Relaxed surfaces of HfZrS3 (C2/m)

Miller indices refer to the conventional cell with roughly a = 6.2 Å, b = 10.8 Å, c = 6.4 Å, beta = 109.5°. A slab's termination, or an adsorbate's site, needn't be the most stable one. Unless it was free, the lattice is the bulk crystal's, which may come from another functional.

A (131) slab with H added as an adsorbate (1 H, 6 Hf, 18 S and 6 Zr atoms), relaxed in RPBE with the first 20 atoms held:
31
Lattice="8.2043 0 0 3.3974 9.8189 0 0 0 20.2839" pbc="T T F"
S 6.488 3.081 5.84
S 11.457 9.81 6.02
S 3.277 1.624 6.161
S 1.754 4.868 6.225
S 4.904 6.389 6.203
S 8.365 8.169 6.249
Hf 5.704 0.735 6.527
Zr 9.043 2.443 6.473
Hf 4.18 4.034 6.651
Zr 2.562 7.299 6.659
S 7.419 5.674 8.628
S 5.74 8.984 8.674
S 5.784 0.814 8.912
Zr 3.238 1.598 8.892
S 8.898 2.382 8.872
Hf 9.83 4.841 8.898
Zr 4.937 6.508 8.892
Hf 8.249 8.174 8.886
S 4.134 4.031 9.11
S 10.66 7.341 9.156
Zr 7.31 5.725 11.129
Zr 5.585 0.757 11.309
Hf 8.952 2.483 11.259
Hf 5.58 8.966 11.418
S 9.718 4.853 11.524
S 4.944 6.556 11.543
S 8.133 8.146 11.499
S 3.175 1.604 11.576
S 6.606 3.229 11.76
S 8.098 0.144 11.935
H 5.998 8.966 13.222

A (131) slab with OH added as an adsorbate (1 H, 6 Hf, 1 O, 18 S and 6 Zr atoms), relaxed in RPBE with the first 20 atoms held:
32
Lattice="8.2043 0 0 3.3974 9.8189 0 0 0 20.2839" pbc="T T F"
S 6.488 3.081 5.84
S 11.457 9.81 6.02
S 3.277 1.624 6.161
S 1.754 4.868 6.225
S 4.904 6.389 6.203
S 8.365 8.169 6.249
Hf 5.704 0.735 6.527
Zr 9.043 2.443 6.473
Hf 4.18 4.034 6.651
Zr 2.562 7.299 6.659
S 7.419 5.674 8.628
S 5.74 8.984 8.674
S 5.784 0.814 8.912
Zr 3.238 1.598 8.892
S 8.898 2.382 8.872
Hf 9.83 4.841 8.898
Zr 4.937 6.508 8.892
Hf 8.249 8.174 8.886
S 4.134 4.031 9.11
S 10.66 7.341 9.156
Zr 7.335 5.722 11.122
Hf 5.747 9.003 11.135
Hf 9.039 2.501 11.239
S 9.752 4.887 11.529
S 8.15 8.173 11.526
S 3.23 1.613 11.613
S 4.998 6.639 11.572
Zr 5.719 0.849 11.713
S 6.676 3.284 11.764
S 0.091 0.134 11.911
O 5.641 0.703 13.655
H 6.295 0.383 14.293

A (131) slab (6 Hf, 18 S and 6 Zr atoms), relaxed in RPBE with the first 20 atoms held:
30
Lattice="8.2043 0 0 3.3974 9.8189 0 0 0 20.2839" pbc="T T F"
S 6.488 3.081 5.84
S 11.457 9.81 6.02
S 3.277 1.624 6.161
S 1.754 4.868 6.225
S 4.904 6.389 6.203
S 8.365 8.169 6.249
Hf 5.704 0.735 6.527
Zr 9.043 2.443 6.473
Hf 4.18 4.034 6.651
Zr 2.562 7.299 6.659
S 7.419 5.674 8.628
S 5.74 8.984 8.674
S 5.784 0.814 8.912
Zr 3.238 1.598 8.892
S 8.898 2.382 8.872
Hf 9.83 4.841 8.898
Zr 4.937 6.508 8.892
Hf 8.249 8.174 8.886
S 4.134 4.031 9.11
S 10.66 7.341 9.156
Zr 7.316 5.727 11.124
Hf 5.696 8.986 11.133
Zr 5.637 0.754 11.309
Hf 8.978 2.46 11.258
S 9.714 4.845 11.535
S 3.201 1.573 11.625
S 4.973 6.631 11.582
S 8.126 8.152 11.557
S 6.627 3.206 11.771
S 8.195 0.117 11.945

A (10-1) slab with H added as an adsorbate (1 H, 6 Hf, 18 S and 6 Zr atoms), relaxed in RPBE with the first 20 atoms held:
31
Lattice="7.3435 0 0 0 10.9154 0 0 0 20.2337" pbc="T T F"
S 0.074 3.712 5.808
S 0.074 7.204 5.808
S 3.409 0 6.237
S 3.67 3.6 6.157
S 3.67 7.315 6.157
S 0.08 0 6.261
Zr 5.464 5.458 6.402
Zr 1.858 5.458 6.521
Hf 1.762 1.926 6.563
Hf 1.762 8.989 6.563
S 5.47 1.881 8.699
S 5.47 9.034 8.699
S 5.5 5.458 8.816
Zr 3.591 0 8.867
Zr 7.263 0 8.867
Hf 3.591 3.633 8.867
S 1.682 5.458 8.917
Hf 3.591 7.282 8.867
S 1.712 1.881 9.035
S 1.712 9.034 9.035
Hf 5.412 1.892 11.17
Zr 5.297 5.467 11.223
Hf 5.411 9.038 11.169
S 3.736 0.008 11.491
S 7.11 0.006 11.487
S 3.5 3.594 11.562
Zr 1.665 5.465 11.603
S 3.499 7.338 11.557
S 7.056 3.699 11.913
S 7.056 7.234 11.904
H 1.994 5.487 13.435

A (10-1) slab with H added as an adsorbate (1 H, 6 Hf, 18 S and 6 Zr atoms), relaxed in RPBE with the first 20 atoms held:
31
Lattice="7.3435 0 0 0 10.9154 0 0 0 20.2337" pbc="T T F"
S 0.074 3.712 5.808
S 0.074 7.204 5.808
S 3.409 0 6.237
S 3.67 3.6 6.157
S 3.67 7.315 6.157
S 0.08 0 6.261
Zr 5.464 5.458 6.402
Zr 1.858 5.458 6.521
Hf 1.762 1.926 6.563
Hf 1.762 8.989 6.563
S 5.47 1.881 8.699
S 5.47 9.034 8.699
S 5.5 5.458 8.816
Zr 3.591 0 8.867
Zr 7.263 0 8.867
Hf 3.591 3.633 8.867
S 1.682 5.458 8.917
Hf 3.591 7.282 8.867
S 1.712 1.881 9.035
S 1.712 9.034 9.035
Hf 5.431 1.899 11.174
Zr 5.363 5.458 11.218
Zr 1.711 5.434 11.327
S 3.719 0.054 11.442
Hf 5.441 9.025 11.442
S 7.142 0.06 11.46
S 3.537 3.606 11.577
S 3.525 7.282 11.588
S 7.184 7.184 11.816
S 7.115 3.708 11.935
H 5.352 9.259 13.279

A (10-1) slab with OH added as an adsorbate (1 H, 6 Hf, 1 O, 18 S and 6 Zr atoms), relaxed in RPBE with the first 20 atoms held:
32
Lattice="7.3435 0 0 0 10.9154 0 0 0 20.2337" pbc="T T F"
S 0.074 3.712 5.808
S 0.074 7.204 5.808
S 3.409 0 6.237
S 3.67 3.6 6.157
S 3.67 7.315 6.157
S 0.08 0 6.261
Zr 5.464 5.458 6.402
Zr 1.858 5.458 6.521
Hf 1.762 1.926 6.563
Hf 1.762 8.989 6.563
S 5.47 1.881 8.699
S 5.47 9.034 8.699
S 5.5 5.458 8.816
Zr 3.591 0 8.867
Zr 7.263 0 8.867
Hf 3.591 3.633 8.867
S 1.682 5.458 8.917
Hf 3.591 7.282 8.867
S 1.712 1.881 9.035
S 1.712 9.034 9.035
Hf 5.395 1.863 11.161
Zr 5.261 5.453 11.213
Hf 5.403 9.052 11.16
S 7.109 0.001 11.499
S 3.475 7.338 11.529
S 3.714 10.909 11.501
S 3.476 3.572 11.552
Zr 1.638 5.446 11.778
S 7.016 3.672 11.89
S 7.014 7.231 11.922
O 1.846 5.485 13.708
H 1.46 6.023 14.413

A (10-1) slab with OH added as an adsorbate (1 H, 6 Hf, 1 O, 18 S and 6 Zr atoms), relaxed in RPBE with the first 20 atoms held:
32
Lattice="7.3435 0 0 0 10.9154 0 0 0 20.2337" pbc="T T F"
S 0.074 3.712 5.808
S 0.074 7.204 5.808
S 3.409 0 6.237
S 3.67 3.6 6.157
S 3.67 7.315 6.157
S 0.08 0 6.261
Zr 5.464 5.458 6.402
Zr 1.858 5.458 6.521
Hf 1.762 1.926 6.563
Hf 1.762 8.989 6.563
S 5.47 1.881 8.699
S 5.47 9.034 8.699
S 5.5 5.458 8.816
Zr 3.591 0 8.867
Zr 7.263 0 8.867
Hf 3.591 3.633 8.867
S 1.682 5.458 8.917
Hf 3.591 7.282 8.867
S 1.712 1.881 9.035
S 1.712 9.034 9.035
Hf 5.433 1.923 11.165
Zr 5.368 5.462 11.215
Zr 1.712 5.413 11.317
S 3.723 0.068 11.453
S 7.154 0.078 11.463
S 3.544 3.603 11.575
S 3.527 7.28 11.56
Hf 5.461 9.06 11.658
S 7.212 7.179 11.777
S 7.113 3.708 11.963
O 5.349 9.142 13.594
H 4.701 9.505 14.212

A (10-1) slab (6 Hf, 18 S and 6 Zr atoms), relaxed in RPBE with the first 20 atoms held:
30
Lattice="7.3435 0 0 0 10.9154 0 0 0 20.2337" pbc="T T F"
S 0.074 3.712 5.808
S 0.074 7.204 5.808
S 3.409 0 6.237
S 3.67 3.6 6.157
S 3.67 7.315 6.157
S 0.08 0 6.261
Zr 5.464 5.458 6.402
Zr 1.858 5.458 6.521
Hf 1.762 1.926 6.563
Hf 1.762 8.989 6.563
S 5.47 1.881 8.699
S 5.47 9.034 8.699
S 5.5 5.458 8.816
Zr 3.591 0 8.867
Zr 7.263 0 8.867
Hf 3.591 3.633 8.867
S 1.682 5.458 8.917
Hf 3.591 7.282 8.867
S 1.712 1.881 9.035
S 1.712 9.034 9.035
Hf 5.421 1.928 11.173
Zr 5.324 5.459 11.213
Hf 5.419 8.991 11.173
Zr 1.72 5.459 11.331
S 3.773 0.002 11.498
S 7.102 0 11.472
S 3.51 3.603 11.575
S 3.509 7.316 11.575
S 7.103 3.715 11.933
S 7.103 7.207 11.928

A (131) slab with H added as an adsorbate (1 H, 6 Hf, 18 S and 6 Zr atoms), relaxed in r2SCAN with the first 20 atoms held:
31
Lattice="8.1074 0 0 3.3226 9.736 0 0 0 20.244" pbc="T T F"
S 6.458 3.088 5.888
S 8.014 0.005 6.051
S 3.286 1.638 6.168
S 1.767 4.85 6.23
S 4.885 6.362 6.203
S 8.265 8.116 6.272
Hf 5.672 0.744 6.535
Zr 0.861 2.448 6.473
Hf 4.181 4.029 6.646
Zr 2.559 7.262 6.649
S 7.348 5.647 8.617
S 5.66 8.928 8.664
S 5.748 0.828 8.891
Zr 3.222 1.601 8.872
S 8.804 2.375 8.853
Hf 9.726 4.801 8.871
Zr 4.883 6.469 8.872
Hf 8.148 8.138 8.873
S 4.107 4.011 9.08
S 10.526 7.292 9.127
Zr 7.209 5.683 11.099
Hf 8.859 2.477 11.212
Zr 5.535 0.764 11.271
Hf 5.493 8.895 11.389
S 3.14 1.6 11.527
S 9.614 4.828 11.462
S 4.861 6.513 11.502
S 8.016 8.088 11.458
S 6.523 3.215 11.688
S 8.011 0.144 11.85
H 5.887 8.915 13.178

A (131) slab with H added as an adsorbate (1 H, 6 Hf, 18 S and 6 Zr atoms), relaxed in r2SCAN with the first 20 atoms held:
31
Lattice="8.1074 0 0 3.3226 9.736 0 0 0 20.244" pbc="T T F"
S 6.458 3.088 5.888
S 8.014 0.005 6.051
S 3.286 1.638 6.168
S 1.767 4.85 6.23
S 4.885 6.362 6.203
S 8.265 8.116 6.272
Hf 5.672 0.744 6.535
Zr 0.861 2.448 6.473
Hf 4.181 4.029 6.646
Zr 2.559 7.262 6.649
S 7.348 5.647 8.617
S 5.66 8.928 8.664
S 5.748 0.828 8.891
Zr 3.222 1.601 8.872
S 8.804 2.375 8.853
Hf 9.726 4.801 8.871
Zr 4.883 6.469 8.872
Hf 8.148 8.138 8.873
S 4.107 4.011 9.08
S 10.526 7.292 9.127
Zr 7.219 5.675 11.098
Hf 5.591 8.922 11.11
Hf 8.904 2.481 11.205
Zr 5.594 0.812 11.5
S 9.628 4.844 11.464
S 4.895 6.578 11.527
S 7.997 8.108 11.506
S 3.159 1.582 11.575
S 6.562 3.237 11.704
S 8.144 0.13 11.82
H 5.469 0.682 13.344

A (131) slab with N added as an adsorbate (6 Hf, 1 N, 18 S and 6 Zr atoms), relaxed in r2SCAN with the first 20 atoms held:
31
Lattice="8.1074 0 0 3.3226 9.736 0 0 0 20.244" pbc="T T F"
S 6.458 3.088 5.888
S 8.014 0.005 6.051
S 3.286 1.638 6.168
S 1.767 4.85 6.23
S 4.885 6.362 6.203
S 8.265 8.116 6.272
Hf 5.672 0.744 6.535
Zr 0.861 2.448 6.473
Hf 4.181 4.029 6.646
Zr 2.559 7.262 6.649
S 7.348 5.647 8.617
S 5.66 8.928 8.664
S 5.748 0.828 8.891
Zr 3.222 1.601 8.872
S 8.804 2.375 8.853
Hf 9.726 4.801 8.871
Zr 4.883 6.469 8.872
Hf 8.148 8.138 8.873
S 4.107 4.011 9.08
S 10.526 7.292 9.127
N 5.203 6.689 10.921
Hf 8.884 2.438 11.202
Zr 7.144 5.655 11.198
Hf 5.568 8.805 11.176
Zr 5.584 0.742 11.269
S 9.593 4.826 11.468
S 8.034 8.057 11.49
S 3.153 1.518 11.563
S 6.534 3.181 11.725
S 8.089 0.076 11.837
S 5.179 6.687 12.634

A (131) slab with N added as an adsorbate (6 Hf, 1 N, 18 S and 6 Zr atoms), relaxed in r2SCAN with the first 20 atoms held:
31
Lattice="8.1074 0 0 3.3226 9.736 0 0 0 20.244" pbc="T T F"
S 6.458 3.088 5.888
S 8.014 0.005 6.051
S 3.286 1.638 6.168
S 1.767 4.85 6.23
S 4.885 6.362 6.203
S 8.265 8.116 6.272
Hf 5.672 0.744 6.535
Zr 0.861 2.448 6.473
Hf 4.181 4.029 6.646
Zr 2.559 7.262 6.649
S 7.348 5.647 8.617
S 5.66 8.928 8.664
S 5.748 0.828 8.891
Zr 3.222 1.601 8.872
S 8.804 2.375 8.853
Hf 9.726 4.801 8.871
Zr 4.883 6.469 8.872
Hf 8.148 8.138 8.873
S 4.107 4.011 9.08
S 10.526 7.292 9.127
N 6.702 3.074 11.051
Zr 7.014 5.204 11.082
Hf 5.614 8.986 11.107
Hf 8.813 2.439 11.247
Zr 5.675 1.101 11.29
S 9.483 4.857 11.454
S 4.954 6.59 11.517
S 7.98 8.239 11.474
S 3.164 1.671 11.581
S 8.058 0.077 11.754
S 6.791 3.086 12.846

A (131) slab with N added as an adsorbate (6 Hf, 1 N, 18 S and 6 Zr atoms), relaxed in r2SCAN with the first 20 atoms held:
31
Lattice="8.1074 0 0 3.3226 9.736 0 0 0 20.244" pbc="T T F"
S 6.458 3.088 5.888
S 8.014 0.005 6.051
S 3.286 1.638 6.168
S 1.767 4.85 6.23
S 4.885 6.362 6.203
S 8.265 8.116 6.272
Hf 5.672 0.744 6.535
Zr 0.861 2.448 6.473
Hf 4.181 4.029 6.646
Zr 2.559 7.262 6.649
S 7.348 5.647 8.617
S 5.66 8.928 8.664
S 5.748 0.828 8.891
Zr 3.222 1.601 8.872
S 8.804 2.375 8.853
Hf 9.726 4.801 8.871
Zr 4.883 6.469 8.872
Hf 8.148 8.138 8.873
S 4.107 4.011 9.08
S 10.526 7.292 9.127
N 0.285 0.211 10.968
Zr 7.435 5.991 11.087
Hf 0.789 2.251 11.225
S 9.534 4.716 11.472
S 5.05 6.344 11.469
S 8.058 8.346 11.512
Hf 5.254 8.934 11.481
S 3.085 1.454 11.563
Zr 10.342 9.654 12.295
S 6.977 2.287 12.774
S 3.995 8.668 13.615

A (131) slab (6 Hf, 18 S and 6 Zr atoms), relaxed in r2SCAN with the first 20 atoms held:
30
Lattice="8.1074 0 0 3.3226 9.736 0 0 0 20.244" pbc="T T F"
S 6.458 3.088 5.888
S 8.014 0.005 6.051
S 3.286 1.638 6.168
S 1.767 4.85 6.23
S 4.885 6.362 6.203
S 8.265 8.116 6.272
Hf 5.672 0.744 6.535
Zr 0.861 2.448 6.473
Hf 4.181 4.029 6.646
Zr 2.559 7.262 6.649
S 7.348 5.647 8.617
S 5.66 8.928 8.664
S 5.748 0.828 8.891
Zr 3.222 1.601 8.872
S 8.804 2.375 8.853
Hf 9.726 4.801 8.871
Zr 4.883 6.469 8.872
Hf 8.148 8.138 8.873
S 4.107 4.011 9.08
S 10.526 7.292 9.127
Zr 7.207 5.678 11.094
Hf 5.586 8.908 11.098
Hf 8.88 2.462 11.209
Zr 5.583 0.754 11.271
S 9.608 4.823 11.473
S 4.884 6.578 11.546
S 8 8.091 11.515
S 3.157 1.562 11.578
S 6.539 3.196 11.7
S 8.095 0.118 11.857

A (10-1) slab with H added as an adsorbate (1 H, 8 Hf, 24 S and 8 Zr atoms), relaxed in RPBE with the first 20 atoms held:
41
Lattice="7.3435 0 0 0 10.9154 0 0 0 22.8309" pbc="T T F"
S 0.092 3.717 5.842
S 0.092 7.198 5.842
S 0.089 0 6.246
S 3.459 0 6.228
S 3.69 3.593 6.192
S 3.69 7.323 6.192
Hf 1.785 1.909 6.534
Zr 1.878 5.458 6.521
Zr 5.459 5.458 6.497
Hf 1.785 9.007 6.534
Zr 7.101 0 8.841
S 5.513 1.933 8.795
S 5.513 8.982 8.795
Zr 3.765 0 8.917
Hf 3.662 3.609 8.899
S 1.782 5.458 8.93
S 5.499 5.458 8.937
Hf 3.662 7.306 8.899
S 1.751 1.837 8.962
S 1.751 9.079 8.962
S 3.511 0 11.438
S 7.2 0 11.411
Hf 5.318 1.852 11.4
S 7.235 3.622 11.381
Zr 5.22 5.457 11.406
S 7.234 7.293 11.38
Hf 5.318 9.064 11.401
S 3.471 3.523 11.533
Zr 1.888 5.458 11.484
S 3.471 7.392 11.533
Zr 7.085 -0.001 13.828
Hf 7.197 3.567 13.808
Hf 7.197 7.346 13.807
S 5.29 1.882 14.106
S 1.556 5.457 14.093
S 5.511 5.457 14.1
S 5.291 9.032 14.109
Zr 3.453 10.913 14.119
S 1.51 1.762 14.502
S 1.509 9.152 14.504
H 3.929 0 15.925

A (10-1) slab with H added as an adsorbate (1 H, 8 Hf, 24 S and 8 Zr atoms), relaxed in RPBE with the first 20 atoms held:
41
Lattice="7.3435 0 0 0 10.9154 0 0 0 22.8309" pbc="T T F"
S 0.092 3.717 5.842
S 0.092 7.198 5.842
S 0.089 0 6.246
S 3.459 0 6.228
S 3.69 3.593 6.192
S 3.69 7.323 6.192
Hf 1.785 1.909 6.534
Zr 1.878 5.458 6.521
Zr 5.459 5.458 6.497
Hf 1.785 9.007 6.534
Zr 7.101 0 8.841
S 5.513 1.933 8.795
S 5.513 8.982 8.795
Zr 3.765 0 8.917
Hf 3.662 3.609 8.899
S 1.782 5.458 8.93
S 5.499 5.458 8.937
Hf 3.662 7.306 8.899
S 1.751 1.837 8.962
S 1.751 9.079 8.962
S 3.497 0.009 11.397
S 7.207 0.008 11.404
Hf 5.356 1.884 11.408
Zr 5.283 5.435 11.433
S 7.245 7.31 11.38
Hf 5.324 9.081 11.441
S 3.489 3.537 11.547
S 7.231 3.618 11.477
Zr 1.809 5.415 11.506
S 3.481 7.347 11.524
Hf 7.202 7.344 13.814
Zr 3.513 10.865 13.832
Zr 7.146 10.902 13.817
S 5.307 1.819 14.139
S 1.596 5.505 14.104
S 5.498 5.504 14.074
S 5.317 9.045 14.149
Hf 7.239 3.584 14.175
S 1.627 1.703 14.398
S 1.567 9.159 14.49
H 7.079 3.669 16.027

A (10-1) slab with H added as an adsorbate (1 H, 8 Hf, 24 S and 8 Zr atoms), relaxed in RPBE with the first 20 atoms held:
41
Lattice="7.3435 0 0 0 10.9154 0 0 0 22.8309" pbc="T T F"
S 0.092 3.717 5.842
S 0.092 7.198 5.842
S 0.089 0 6.246
S 3.459 0 6.228
S 3.69 3.593 6.192
S 3.69 7.323 6.192
Hf 1.785 1.909 6.534
Zr 1.878 5.458 6.521
Zr 5.459 5.458 6.497
Hf 1.785 9.007 6.534
Zr 7.101 0 8.841
S 5.513 1.933 8.795
S 5.513 8.982 8.795
Zr 3.765 0 8.917
Hf 3.662 3.609 8.899
S 1.782 5.458 8.93
S 5.499 5.458 8.937
Hf 3.662 7.306 8.899
S 1.751 1.837 8.962
S 1.751 9.079 8.962
Hf 5.331 1.879 11.409
S 7.269 3.62 11.362
Zr 5.252 5.457 11.414
S 7.269 7.295 11.362
Hf 5.331 9.037 11.409
S 3.54 0 11.471
S 7.167 0 11.498
S 3.49 3.537 11.52
Zr 1.91 5.458 11.454
S 3.49 7.378 11.52
Hf 7.286 3.563 13.794
Hf 7.286 7.352 13.794
Zr 3.69 0 14.027
Zr 6.883 0 13.993
S 5.263 2.092 14.018
S 5.262 8.822 14.018
S 1.638 5.458 14.078
S 5.61 5.457 14.1
S 1.472 1.679 14.571
S 1.472 9.236 14.571
H 5.213 0 15.315

A (10-1) slab with N added as an adsorbate (8 Hf, 1 N, 24 S and 8 Zr atoms), relaxed in RPBE with the first 20 atoms held:
41
Lattice="7.3435 0 0 0 10.9154 0 0 0 22.8309" pbc="T T F"
S 0.092 3.717 5.842
S 0.092 7.198 5.842
S 0.089 0 6.246
S 3.459 0 6.228
S 3.69 3.593 6.192
S 3.69 7.323 6.192
Hf 1.785 1.909 6.534
Zr 1.878 5.458 6.521
Zr 5.459 5.458 6.497
Hf 1.785 9.007 6.534
Zr 7.101 0 8.841
S 5.513 1.933 8.795
S 5.513 8.982 8.795
Zr 3.765 0 8.917
Hf 3.662 3.609 8.899
S 1.782 5.458 8.93
S 5.499 5.458 8.937
Hf 3.662 7.306 8.899
S 1.751 1.837 8.962
S 1.751 9.079 8.962
Hf 5.36 1.835 11.383
S 7.298 3.626 11.383
Zr 1.959 5.459 11.432
Zr 5.259 5.459 11.393
S 7.298 7.292 11.382
Hf 5.36 9.081 11.384
S 3.529 0 11.522
S 3.515 3.523 11.505
S 3.515 7.394 11.506
S 7.162 0.001 11.605
Hf 7.325 3.607 13.811
Hf 7.326 7.312 13.811
S 5.256 2.193 13.92
S 5.257 8.726 13.922
S 1.7 5.459 14.074
S 5.636 5.459 14.123
Zr 3.481 0.002 14.323
Zr 6.677 0.003 14.373
S 1.351 1.701 14.801
S 1.352 9.219 14.796
N 4.987 0.002 15.499

A (10-1) slab (8 Hf, 24 S and 8 Zr atoms), relaxed in RPBE with the first 20 atoms held:
40
Lattice="7.3435 0 0 0 10.9154 0 0 0 22.8309" pbc="T T F"
S 0.092 3.717 5.842
S 0.092 7.198 5.842
S 0.089 0 6.246
S 3.459 0 6.228
S 3.69 3.593 6.192
S 3.69 7.323 6.192
Hf 1.785 1.909 6.534
Zr 1.878 5.458 6.521
Zr 5.459 5.458 6.497
Hf 1.785 9.007 6.534
Zr 7.101 0 8.841
S 5.513 1.933 8.795
S 5.513 8.982 8.795
Zr 3.765 0 8.917
Hf 3.662 3.609 8.899
S 1.782 5.458 8.93
S 5.499 5.458 8.937
Hf 3.662 7.306 8.899
S 1.751 1.837 8.962
S 1.751 9.079 8.962
S 3.479 0 11.393
S 7.194 0.001 11.401
Hf 5.315 1.849 11.429
S 7.228 3.621 11.369
Zr 5.218 5.459 11.411
S 7.228 7.296 11.369
Hf 5.315 9.067 11.429
S 3.466 3.528 11.536
Zr 1.873 5.459 11.488
S 3.466 7.39 11.536
Zr 3.522 0.002 13.832
Zr 7.1 0.003 13.809
Hf 7.193 3.55 13.797
Hf 7.193 7.369 13.797
S 5.289 1.867 14.137
S 1.546 5.459 14.083
S 5.523 5.459 14.104
S 5.29 9.052 14.139
S 1.543 1.74 14.493
S 1.544 9.179 14.489
